Relaxed structures from a DFT study of a C dangling bond (backed by three Si) near the interface of SiO2 on the polar faces of 4H-SiC

They can include metastable forms and reference structures, such as a clean host or a free molecule. Learned potentials proposed many of the starting structures, and made any amorphous part.

A periodic cell (C91H7O63Si120, charge -1), relaxed in r2SCAN:
281
Lattice="11.0972 0 0 -0.4268 11.089 0 -0.8096 0.6209 25.9901" pbc="T T T"
C 4.064 4.63 0.496
C 4.928 1.636 0.64
C 3.17 7.62 0.626
C 7.954 1.029 0.736
C 0.972 5.297 0.726
C 6.157 6.853 0.694
C 8.272 9.026 0.701
C 10.848 0.111 0.762
C 1.881 2.381 0.758
C 10.002 3.05 0.784
C 7.029 3.886 0.769
C 9.18 6.063 0.812
C 0.181 8.284 0.802
C 5.301 9.81 0.784
C 2.316 10.556 0.756
Si 3.629 2.899 1.22
Si 2.761 5.841 1.161
Si 6.61 2.234 1.301
Si 8.666 4.303 1.348
Si 5.787 5.078 1.259
Si 7.849 7.311 1.341
Si 4.882 8.072 1.325
Si 1.895 8.813 1.336
Si 7.029 10.324 1.272
Si 1.456 0.661 1.372
Si 0.591 3.574 1.375
Si -0.233 6.576 1.43
Si 9.98 9.497 1.369
Si 4.037 11.048 1.352
Si 9.623 1.367 1.488
C 2.75 5.84 3.123
C 6.593 2.135 3.231
C 3.621 2.896 3.158
C 5.72 5.116 3.197
C 7.874 7.314 3.231
C 4.877 8.068 3.215
C 1.904 8.802 3.229
C 7.032 10.303 3.195
C 4.034 11.033 3.237
C 1.468 0.665 3.257
C 9.6 1.385 3.329
C 0.618 3.606 3.26
C 8.745 4.357 3.261
C -0.221 6.569 3.288
C 9.998 9.518 3.256
Si 3.186 1.178 3.845
Si 5.319 3.385 3.823
Si 2.341 4.122 3.81
Si 7.436 5.581 3.839
Si 4.451 6.333 3.816
Si 1.496 7.067 3.842
Si 6.591 8.564 3.829
Si 6.172 0.431 3.852
Si 0.207 1.894 3.911
Si 8.291 2.637 3.873
Si 10.438 4.838 3.883
Si 9.579 7.798 3.878
Si 3.608 9.304 3.854
Si 0.618 10.023 3.871
Si 8.723 10.75 3.89
C 5.313 3.377 5.74
C 2.343 4.123 5.732
C 7.442 5.593 5.745
C 4.45 6.343 5.732
C 1.492 7.071 5.746
C 6.589 8.561 5.737
C 6.168 0.411 5.756
C 3.184 1.171 5.757
C 0.2 1.895 5.793
C 8.297 2.629 5.768
C 10.446 4.848 5.772
C 9.584 7.804 5.769
C 3.606 9.302 5.757
C 0.621 10.027 5.773
C 8.723 10.752 5.778
Si 1.481 0.667 6.396
Si 9.577 1.395 6.378
Si 6.585 2.135 6.368
Si 3.615 2.892 6.377
Si 0.64 3.628 6.375
Si 8.727 4.359 6.364
Si 5.729 5.108 6.351
Si 2.762 5.842 6.376
Si -0.217 6.575 6.366
Si 7.863 7.322 6.356
Si 4.883 8.064 6.365
Si 1.907 8.796 6.382
Si 10.009 9.529 6.392
Si 7.013 10.274 6.389
Si 4.037 11.024 6.383
C 5.726 5.111 8.245
C -0.213 6.582 8.25
C 7.862 7.332 8.241
C 1.479 0.67 8.293
C 9.577 1.391 8.259
C 6.581 2.127 8.261
C 3.613 2.885 8.286
C 0.644 3.627 8.261
C 8.731 4.357 8.252
C 2.758 5.841 8.283
C 4.886 8.065 8.269
C 1.906 8.797 8.281
C 10.011 9.535 8.284
C 7.014 10.279 8.289
C 4.033 11.021 8.289
Si 10.038 3.107 8.85
Si 6.992 3.858 8.837
Si 9.162 6.114 8.828
Si 7.873 0.918 8.913
Si 4.883 1.652 8.936
Si 1.91 2.401 8.923
Si 4.034 4.609 8.915
Si 1.052 5.346 8.91
Si 6.163 6.831 8.887
Si 3.188 7.566 8.915
Si 0.197 8.301 8.901
Si 8.296 9.046 8.903
Si 5.308 9.784 8.92
Si 2.331 10.523 8.915
Si -0.665 11.266 8.906
C 10.05 3.096 10.717
C 6.984 3.849 10.694
C 9.161 6.12 10.682
C 7.877 0.923 10.831
C 1.907 2.41 10.835
C 4.037 4.61 10.83
C 1.05 5.344 10.826
C 6.165 6.831 10.791
C 3.191 7.569 10.828
C 0.193 8.297 10.797
C 8.295 9.046 10.804
C 5.309 9.785 10.831
C 2.326 10.525 10.809
C -0.669 11.275 10.805
C 4.879 1.651 10.873
Si 8.731 4.355 11.109
Si 1.471 0.676 11.415
Si 5.77 5.093 11.395
Si -0.259 6.563 11.403
Si 7.881 7.3 11.394
Si 1.896 8.8 11.425
Si 10.012 9.544 11.403
Si 7.019 10.28 11.445
Si 9.586 1.426 11.456
Si 6.605 2.165 11.454
Si 3.6 2.902 11.503
Si 0.603 3.623 11.46
Si 2.763 5.845 11.459
Si 4.9 8.061 11.467
Si 4.021 10.999 11.483
C 8.737 4.34 12.835
C 1.475 0.678 13.275
C 5.813 5.082 13.28
C -0.287 6.535 13.31
C 7.899 7.273 13.296
C 1.877 8.798 13.303
C 10.015 9.56 13.277
C 7.02 10.281 13.338
C 9.583 1.454 13.441
C 6.618 2.178 13.393
C 0.564 3.627 13.42
C 2.781 5.86 13.37
C 4.917 8.056 13.416
C 4.019 10.982 13.409
C 3.582 2.922 13.473
Si 7.634 5.439 13.809
Si 8.354 2.88 13.893
Si 10.194 4.794 13.863
Si 4.552 6.3 13.932
Si 1.419 7.074 13.907
Si 9.594 7.817 13.86
Si 0.616 10.047 13.896
Si 8.728 10.779 13.941
Si 6.168 0.429 13.973
Si 3.162 1.148 13.971
Si 0.224 1.875 14.002
Si 5.346 3.414 13.972
Si 6.66 8.528 13.974
Si 3.555 9.218 14.041
Si 2.245 4.197 14.053
C 8.717 4.409 15.161
H 1.259 7.149 15.354
O 9.535 7.95 15.493
O 0.669 10.214 15.546
O 6.058 0.434 15.591
O 2.957 1.028 15.605
O 5.51 3.626 15.606
O 4.789 6.166 15.565
O 6.985 8.568 15.61
O 8.732 10.523 15.576
O 0.429 1.663 15.666
O 1.992 4.482 15.673
O 3.326 8.946 15.662
Si 8.483 9.012 16.144
Si 1.53 0.548 16.234
H 8.697 4.449 16.248
Si 5.186 4.917 16.531
H 10.392 1.756 17.099
Si 2.397 5.134 17.111
O 2.443 6.751 17.107
Si 3.079 8.248 17.122
Si 6.215 0.752 17.153
O 7.441 1.789 17.324
O 3.88 4.571 17.42
O 4.875 1.462 17.743
O 6.276 5.288 17.66
O 8.751 8.963 17.712
O 4.542 8.18 17.793
O 1.223 11.507 17.835
O 6.073 10.411 17.877
O 10.006 1.527 17.956
O 2.091 9.109 18.075
O 1.5 4.585 18.339
Si 8.599 2.154 18.394
O 8.722 3.777 18.522
Si 5.574 9.07 18.648
O 8.947 6.485 18.703
Si 8.389 7.991 18.949
Si 1.476 10.329 18.951
Si 4.553 2.218 19.146
O 6.776 8.07 19.054
O 2.992 2.608 19.284
Si 5.884 5.041 19.258
O 5.492 3.484 19.407
Si 8.705 5.079 19.492
Si 1.883 3.711 19.669
H 4.832 5.934 19.73
O 0.06 10.017 19.651
O 8.152 1.452 19.782
O 4.842 9.554 19.989
O 7.228 5.234 20.14
O 0.527 3.002 20.201
O 2.502 10.677 20.175
O 4.973 1.162 20.283
O 9.046 8.592 20.281
O 9.806 4.873 20.646
Si 4.056 10.771 20.684
Si 10.092 9.695 20.828
O 2.438 4.659 20.885
Si 8.664 1.17 21.288
Si -0.513 3.609 21.307
O 9.253 10.992 21.307
O 9.519 2.481 21.722
O 1.05 6.703 21.746
O -0.226 9.027 22.077
O 7.345 0.931 22.212
Si 1.661 5.261 22.191
O 4.514 10.683 22.229
O 0.419 4.223 22.499
Si 0.198 7.635 22.765
Si 5.621 11.531 23.086
O 9.97 6.794 23.2
O 2.534 5.54 23.515
O 5.229 1.585 23.839
O 1.15 7.913 24.046
O 8.842 4.464 24.091
O 4.049 3.691 24.17
O 9.773 2.055 24.313
O 5.068 6.004 24.261
O 3.95 8.206 24.276
O 6.687 8.243 24.275
O 2.371 10.11 24.328
O 8.699 10.392 24.328
O 6.15 10.638 24.303
O -0.009 11.247 24.333
O 2.628 1.568 24.357
Si 9.589 5.878 24.477
Si 3.698 5.172 24.607
Si 4.072 2.217 24.753
Si 5.329 7.501 24.819
Si 2.45 8.558 24.77
Si 7.316 9.668 24.839
Si 1.493 11.317 24.904
Si 9.623 11.646 24.888
Si 8.776 3.13 25.051
O 7.492 2.057 25.322
O -0.089 5.661 25.283
O 8.574 6.792 25.354
H 0.988 3.011 25.652
H -0.649 8.858 25.697
H 4.464 10.442 25.682

A periodic cell (C91H7O63Si120, net moment 1 μB), relaxed in r2SCAN:
281
Lattice="11.0972 0 0 -0.4268 11.089 0 -0.8096 0.6209 25.9901" pbc="T T T"
C 4.055 4.632 0.498
C 4.925 1.629 0.636
C 3.167 7.622 0.621
C 7.954 1.04 0.728
C 1.883 2.379 0.749
C 0.968 5.299 0.717
C 6.153 6.867 0.698
C 8.273 9.025 0.695
C 2.313 10.556 0.748
C 10.846 0.11 0.755
C 10.009 3.049 0.772
C 9.182 6.07 0.799
C 0.18 8.288 0.795
C 5.299 9.814 0.774
C 7.016 3.892 0.917
Si 3.623 2.896 1.226
Si 2.749 5.851 1.163
Si 6.585 2.159 1.339
Si 5.721 5.14 1.285
Si 7.85 7.319 1.345
Si 4.872 8.085 1.328
Si 1.892 8.816 1.335
Si 7.03 10.318 1.261
Si 1.455 0.659 1.369
Si 0.602 3.577 1.372
Si 8.744 4.321 1.371
Si -0.228 6.585 1.426
Si 9.98 9.498 1.369
Si 4.028 11.039 1.353
Si 9.628 1.364 1.484
C 2.746 5.842 3.119
C 6.588 2.144 3.237
C 3.617 2.896 3.155
C 5.721 5.114 3.198
C 7.873 7.317 3.228
C 4.874 8.072 3.212
C 1.902 8.803 3.225
C 7.03 10.309 3.184
C 4.03 11.033 3.234
C 1.465 0.666 3.251
C 9.598 1.386 3.32
C 0.616 3.607 3.253
C 8.737 4.357 3.257
C -0.223 6.571 3.281
C 9.997 9.519 3.252
Si 3.181 1.177 3.85
Si 5.306 3.385 3.837
Si 2.338 4.123 3.814
Si 7.435 5.593 3.848
Si 4.441 6.343 3.822
Si 1.494 7.071 3.845
Si 6.589 8.568 3.831
Si 6.166 0.422 3.858
Si 0.207 1.894 3.912
Si 8.295 2.631 3.881
Si 10.446 4.843 3.886
Si 9.579 7.803 3.882
Si 3.602 9.305 3.86
Si 0.616 10.025 3.873
Si 8.723 10.749 3.891
C 5.31 3.379 5.74
C 2.341 4.124 5.729
C 7.44 5.594 5.741
C 4.45 6.343 5.727
C 1.491 7.072 5.743
C 6.588 8.564 5.732
C 6.167 0.414 5.751
C 3.181 1.171 5.754
C 0.198 1.896 5.788
C 8.294 2.631 5.764
C 10.441 4.848 5.766
C 9.582 7.806 5.766
C 3.604 9.303 5.756
C 0.619 10.028 5.769
C 8.721 10.754 5.773
Si 1.479 0.668 6.4
Si 9.576 1.395 6.383
Si 6.583 2.136 6.374
Si 3.61 2.892 6.383
Si 0.638 3.627 6.378
Si 8.726 4.36 6.37
Si 5.727 5.11 6.358
Si 2.759 5.843 6.38
Si -0.219 6.578 6.37
Si 7.863 7.326 6.361
Si 4.882 8.067 6.369
Si 1.905 8.797 6.387
Si 10.008 9.531 6.396
Si 7.013 10.276 6.393
Si 4.034 11.025 6.388
C 8.729 4.358 8.248
C 5.725 5.112 8.243
C -0.214 6.583 8.247
C 7.861 7.333 8.238
C 1.477 0.671 8.291
C 9.575 1.392 8.257
C 6.58 2.128 8.259
C 3.612 2.886 8.284
C 0.642 3.629 8.258
C 2.757 5.842 8.279
C 4.885 8.065 8.265
C 1.905 8.798 8.279
C 10.009 9.536 8.281
C 7.013 10.28 8.286
C 4.033 11.022 8.286
Si 6.991 3.859 8.84
Si 9.161 6.115 8.83
Si 7.873 0.919 8.917
Si 4.881 1.653 8.94
Si 1.908 2.402 8.926
Si 10.037 3.108 8.853
Si 4.032 4.609 8.919
Si 1.051 5.347 8.913
Si 6.162 6.832 8.891
Si 3.187 7.567 8.918
Si 0.196 8.302 8.904
Si 8.295 9.047 8.906
Si 5.307 9.785 8.923
Si 2.33 10.524 8.917
Si -0.666 11.267 8.91
C 10.05 3.097 10.715
C 6.983 3.85 10.692
C 9.16 6.121 10.68
C 7.877 0.924 10.829
C 1.906 2.411 10.833
C 4.036 4.611 10.828
C 1.05 5.344 10.824
C 6.165 6.831 10.789
C 3.191 7.569 10.826
C 0.192 8.297 10.795
C 8.294 9.046 10.802
C 5.308 9.785 10.829
C 2.325 10.525 10.807
C -0.669 11.276 10.803
C 4.879 1.652 10.87
Si 8.731 4.356 11.111
Si 1.471 0.677 11.416
Si 5.77 5.094 11.397
Si -0.259 6.563 11.405
Si 7.88 7.301 11.397
Si 1.895 8.801 11.426
Si 10.012 9.544 11.405
Si 7.019 10.281 11.447
Si 9.586 1.427 11.459
Si 6.604 2.165 11.457
Si 3.6 2.903 11.505
Si 0.602 3.623 11.463
Si 2.763 5.845 11.462
Si 4.9 8.062 11.47
Si 4.02 10.999 11.484
C 8.738 4.34 12.836
C 1.476 0.679 13.274
C 5.814 5.081 13.279
C -0.287 6.536 13.309
C 7.899 7.273 13.295
C 1.877 8.798 13.302
C 10.015 9.56 13.275
C 7.02 10.281 13.337
C 9.583 1.454 13.44
C 6.618 2.178 13.391
C 0.564 3.627 13.419
C 2.782 5.86 13.369
C 4.918 8.056 13.415
C 4.019 10.981 13.407
C 3.582 2.922 13.469
Si 7.635 5.439 13.811
Si 8.354 2.881 13.893
Si 10.194 4.795 13.864
Si 4.553 6.299 13.934
Si 1.419 7.074 13.908
Si 9.595 7.817 13.861
Si 0.617 10.047 13.897
Si 8.728 10.78 13.941
Si 6.168 0.429 13.973
Si 3.163 1.148 13.971
Si 0.225 1.875 14.003
Si 5.346 3.413 13.972
Si 6.661 8.528 13.975
Si 3.555 9.217 14.041
Si 2.246 4.196 14.053
C 8.717 4.408 15.161
H 1.259 7.148 15.355
O 9.537 7.951 15.493
O 0.671 10.215 15.545
O 6.056 0.435 15.59
O 2.96 1.029 15.604
O 5.51 3.623 15.605
O 4.791 6.163 15.565
O 6.987 8.568 15.61
O 8.733 10.525 15.575
O 0.431 1.663 15.666
O 1.995 4.48 15.672
O 3.326 8.943 15.66
Si 8.486 9.014 16.145
Si 1.534 0.548 16.233
H 8.697 4.449 16.247
Si 5.187 4.913 16.532
H 10.4 1.75 17.101
Si 2.4 5.131 17.11
O 2.442 6.748 17.107
Si 3.081 8.244 17.119
Si 6.222 0.748 17.152
O 7.447 1.787 17.32
O 3.881 4.568 17.422
O 6.279 5.28 17.66
O 8.757 8.966 17.712
O 4.884 1.451 17.755
O 4.546 8.175 17.787
O 1.229 11.508 17.834
O 6.085 10.405 17.87
O 10.013 1.526 17.959
O 2.095 9.106 18.073
O 1.501 4.578 18.337
Si 8.605 2.156 18.387
O 8.73 3.778 18.517
Si 5.582 9.064 18.637
O 8.957 6.486 18.702
Si 8.394 7.99 18.945
Si 1.482 10.327 18.946
O 6.782 8.063 19.05
Si 4.561 2.213 19.154
O 2.999 2.6 19.289
Si 5.89 5.037 19.258
O 5.498 3.48 19.417
Si 8.711 5.079 19.485
O 0.064 10.019 19.648
Si 1.888 3.702 19.662
H 4.839 5.931 19.732
O 8.156 1.459 19.78
O 4.85 9.55 19.979
O 7.236 5.231 20.139
O 0.535 2.995 20.205
O 2.506 10.669 20.176
O 4.974 1.16 20.301
O 9.048 8.592 20.282
O 9.812 4.872 20.643
Si 4.061 10.761 20.675
Si -1.004 9.698 20.818
O 2.442 4.655 20.882
Si 8.67 1.173 21.28
Si -0.509 3.607 21.299
O 9.257 10.994 21.31
O 9.525 2.482 21.73
O 1.06 6.705 21.75
O -0.224 9.034 22.075
O 7.353 0.933 22.212
Si 1.663 5.256 22.178
O 4.528 10.655 22.225
O 0.419 4.227 22.5
Si 0.197 7.641 22.752
Si 5.625 11.52 23.066
O 9.967 6.798 23.19
O 2.551 5.528 23.505
O 5.215 1.565 23.822
O 1.138 7.913 24.048
O 8.828 4.47 24.093
O 4.093 3.693 24.21
O 9.737 2.03 24.314
O 5.105 5.971 24.336
O 3.934 8.161 24.264
O 6.675 8.244 24.276
O 2.385 10.108 24.328
O 8.71 10.37 24.329
O 6.164 10.655 24.308
O -0.005 11.247 24.324
O 2.62 1.576 24.358
Si 9.592 5.883 24.461
Si 3.693 5.171 24.607
Si 4.073 2.2 24.741
Si 5.325 7.504 24.821
Si 2.441 8.553 24.761
Si 7.316 9.667 24.832
Si 1.496 11.314 24.895
Si 9.626 11.628 24.88
Si 8.775 3.131 25.036
O 7.414 2.165 25.321
O -0.093 5.662 25.277
O 8.565 6.786 25.345
H 0.992 3.011 25.644
H -0.649 8.862 25.69
H 4.457 10.443 25.672

A periodic cell (C91H7O63Si120, charge +1), relaxed in r2SCAN:
281
Lattice="11.0972 0 0 -0.4268 11.089 0 -0.8096 0.6209 25.9901" pbc="T T T"
C 4.053 4.629 0.498
C 4.923 1.626 0.635
C 3.167 7.622 0.617
C 7.954 1.047 0.728
C 1.883 2.377 0.743
C 0.966 5.298 0.709
C 6.153 6.871 0.7
C 8.274 9.024 0.692
C 2.312 10.555 0.742
C 10.847 0.109 0.751
C 10.01 3.046 0.768
C 9.183 6.075 0.789
C 0.18 8.289 0.789
C 5.299 9.814 0.767
C 7.009 3.896 1.043
Si 3.62 2.893 1.228
Si 2.744 5.856 1.16
Si 5.693 5.165 1.285
Si 7.849 7.324 1.346
Si 4.866 8.091 1.326
Si 1.892 8.816 1.331
Si 7.029 10.313 1.254
Si 1.456 0.656 1.366
Si 6.573 2.126 1.351
Si 0.608 3.576 1.368
Si 8.776 4.324 1.371
Si -0.222 6.588 1.422
Si 9.981 9.497 1.367
Si 4.023 11.032 1.351
Si 9.633 1.359 1.48
C 2.744 5.842 3.115
C 1.464 0.666 3.247
C 3.616 2.895 3.154
C 0.617 3.606 3.247
C 5.728 5.107 3.213
C 7.874 7.317 3.225
C 4.872 8.074 3.208
C 1.901 8.804 3.221
C 9.997 9.52 3.248
C 7.03 10.311 3.177
C 4.028 11.032 3.23
C 9.597 1.386 3.315
C 6.586 2.154 3.251
C 8.727 4.356 3.269
C -0.223 6.572 3.275
Si 5.296 3.382 3.85
Si 2.337 4.124 3.816
Si 4.431 6.353 3.82
Si 1.493 7.074 3.845
Si 6.587 8.57 3.831
Si 6.161 0.409 3.858
Si 3.178 1.175 3.852
Si 0.208 1.892 3.912
Si 8.299 2.623 3.887
Si 10.46 4.849 3.883
Si 7.436 5.602 3.857
Si 9.581 7.806 3.883
Si 3.598 9.305 3.861
Si 0.615 10.025 3.873
Si 8.724 10.747 3.891
C 6.166 0.417 5.748
C 5.307 3.38 5.744
C 2.339 4.123 5.726
C 7.439 5.595 5.744
C 4.452 6.341 5.724
C 1.49 7.072 5.739
C 6.588 8.565 5.728
C 3.18 1.171 5.752
C 0.197 1.895 5.785
C 8.294 2.631 5.765
C 10.438 4.848 5.761
C 9.582 7.807 5.763
C 3.604 9.303 5.753
C 0.619 10.028 5.766
C 8.722 10.754 5.77
Si 1.478 0.666 6.402
Si 9.579 1.392 6.386
Si 6.582 2.135 6.379
Si 3.605 2.89 6.389
Si 0.638 3.624 6.379
Si 8.726 4.361 6.373
Si 5.725 5.111 6.364
Si 2.756 5.841 6.382
Si -0.219 6.582 6.37
Si 7.864 7.33 6.364
Si 4.883 8.07 6.371
Si 1.904 8.798 6.389
Si 10.009 9.532 6.397
Si 7.016 10.276 6.395
Si 4.03 11.025 6.391
C 8.728 4.359 8.246
C 5.724 5.112 8.244
C -0.216 6.582 8.244
C 7.86 7.333 8.237
C 1.476 0.671 8.288
C 9.574 1.393 8.255
C 6.579 2.129 8.259
C 3.61 2.887 8.283
C 0.64 3.63 8.255
C 2.757 5.843 8.276
C 4.884 8.065 8.263
C 1.904 8.798 8.276
C 10.009 9.537 8.278
C 7.012 10.281 8.283
C 4.032 11.022 8.284
Si 6.991 3.859 8.842
Si 9.16 6.116 8.831
Si 7.872 0.918 8.92
Si 4.879 1.653 8.944
Si 1.907 2.402 8.929
Si 10.037 3.108 8.854
Si 4.03 4.609 8.922
Si 1.05 5.348 8.915
Si 6.162 6.833 8.894
Si 3.186 7.567 8.921
Si 0.196 8.303 8.905
Si 8.295 9.048 8.908
Si 5.306 9.786 8.925
Si 2.329 10.524 8.92
Si -0.666 11.267 8.912
C 10.048 3.098 10.715
C 6.983 3.851 10.692
C 9.159 6.121 10.679
C 7.876 0.925 10.827
C 1.905 2.412 10.832
C 4.035 4.612 10.826
C 1.049 5.345 10.822
C 6.163 6.833 10.788
C 3.19 7.57 10.824
C 0.191 8.297 10.793
C 8.293 9.048 10.799
C 5.307 9.786 10.827
C 2.325 10.526 10.805
C -0.67 11.277 10.801
C 4.878 1.653 10.869
Si 8.73 4.357 11.112
Si 1.47 0.677 11.418
Si 5.768 5.095 11.399
Si -0.259 6.564 11.408
Si 7.878 7.302 11.399
Si 1.894 8.802 11.428
Si 10.011 9.545 11.406
Si 7.017 10.281 11.45
Si 9.585 1.427 11.463
Si 6.603 2.165 11.46
Si 3.598 2.903 11.508
Si 0.602 3.624 11.466
Si 2.762 5.846 11.465
Si 4.898 8.063 11.473
Si 4.019 11 11.487
C 8.736 4.34 12.837
C 1.475 0.679 13.273
C 5.812 5.082 13.277
C -0.288 6.536 13.307
C 7.898 7.273 13.293
C 1.875 8.798 13.301
C 10.014 9.561 13.274
C 7.019 10.282 13.336
C 9.583 1.454 13.438
C 6.617 2.178 13.39
C 0.563 3.628 13.417
C 2.781 5.861 13.369
C 4.917 8.057 13.413
C 4.018 10.982 13.406
C 3.581 2.923 13.468
Si 7.632 5.441 13.811
Si 8.352 2.879 13.895
Si 10.195 4.796 13.865
Si 4.552 6.3 13.937
Si 1.419 7.075 13.91
Si 9.594 7.818 13.862
Si 0.616 10.048 13.899
Si 8.727 10.779 13.942
Si 6.166 0.429 13.975
Si 3.162 1.149 13.972
Si 0.225 1.876 14.005
Si 5.345 3.414 13.974
Si 6.66 8.529 13.977
Si 3.554 9.217 14.043
Si 2.245 4.197 14.056
C 8.717 4.409 15.157
H 1.256 7.148 15.356
O 9.536 7.951 15.491
O 0.671 10.217 15.544
O 6.055 0.436 15.59
O 2.96 1.03 15.602
O 5.511 3.624 15.605
O 4.793 6.163 15.564
O 6.988 8.568 15.609
O 8.733 10.525 15.574
O 0.432 1.664 15.664
O 1.993 4.479 15.671
O 3.325 8.941 15.658
Si 8.486 9.014 16.147
Si 1.535 0.549 16.235
H 8.695 4.451 16.244
Si 5.188 4.913 16.535
H 10.406 1.752 17.107
Si 2.4 5.131 17.111
O 2.442 6.747 17.103
Si 3.083 8.242 17.12
Si 6.227 0.744 17.154
O 7.451 1.786 17.316
O 3.881 4.567 17.421
O 6.281 5.279 17.661
O 8.76 8.966 17.713
O 4.889 1.442 17.762
O 4.55 8.171 17.782
O 1.232 11.509 17.835
O 6.093 10.399 17.865
O 10.017 1.524 17.963
O 2.098 9.107 18.073
O 1.503 4.576 18.339
Si 8.608 2.157 18.384
O 8.735 3.779 18.511
Si 5.586 9.06 18.633
O 8.963 6.486 18.701
Si 8.397 7.989 18.945
Si 1.484 10.327 18.944
O 6.785 8.059 19.05
Si 4.567 2.21 19.158
O 3.004 2.597 19.29
Si 5.894 5.035 19.259
O 5.503 3.477 19.418
Si 8.714 5.079 19.481
O 0.066 10.02 19.645
Si 1.893 3.697 19.659
H 4.842 5.927 19.736
O 8.157 1.466 19.78
O 4.853 9.549 19.973
O 7.242 5.229 20.139
O 0.541 2.991 20.21
O 2.507 10.667 20.178
O 4.974 1.16 20.312
O 9.05 8.591 20.284
O 9.815 4.871 20.642
Si 4.062 10.756 20.67
Si -1.003 9.701 20.811
O 2.446 4.65 20.883
Si 8.675 1.175 21.275
Si -0.506 3.606 21.296
O 9.259 10.995 21.312
O 9.53 2.482 21.738
O 1.069 6.707 21.751
O -0.221 9.04 22.073
O 7.36 0.933 22.215
Si 1.664 5.254 22.171
O 4.533 10.641 22.222
O 0.417 4.232 22.503
Si 0.2 7.647 22.741
Si 5.629 11.512 23.051
O 9.968 6.804 23.184
O 2.557 5.523 23.504
O 5.215 1.552 23.818
O 1.132 7.912 24.049
O 8.819 4.477 24.093
O 4.114 3.691 24.224
O 9.704 2.018 24.319
O 3.931 8.143 24.26
O 6.677 8.239 24.28
O 2.391 10.107 24.327
O 8.719 10.356 24.33
O 6.172 10.66 24.308
O -0.004 11.256 24.319
O 2.62 1.58 24.36
Si 9.597 5.886 24.448
O 5.123 5.957 24.366
Si 3.694 5.168 24.6
Si 4.078 2.192 24.73
Si 5.325 7.504 24.817
Si 2.438 8.549 24.752
Si 7.319 9.665 24.825
Si 1.497 11.313 24.886
Si 9.625 11.621 24.874
Si 8.761 3.137 25.026
O 7.365 2.228 25.329
O -0.093 5.657 25.273
O 8.568 6.782 25.343
H 0.997 3.01 25.637
H -0.649 8.863 25.684
H 4.455 10.444 25.664
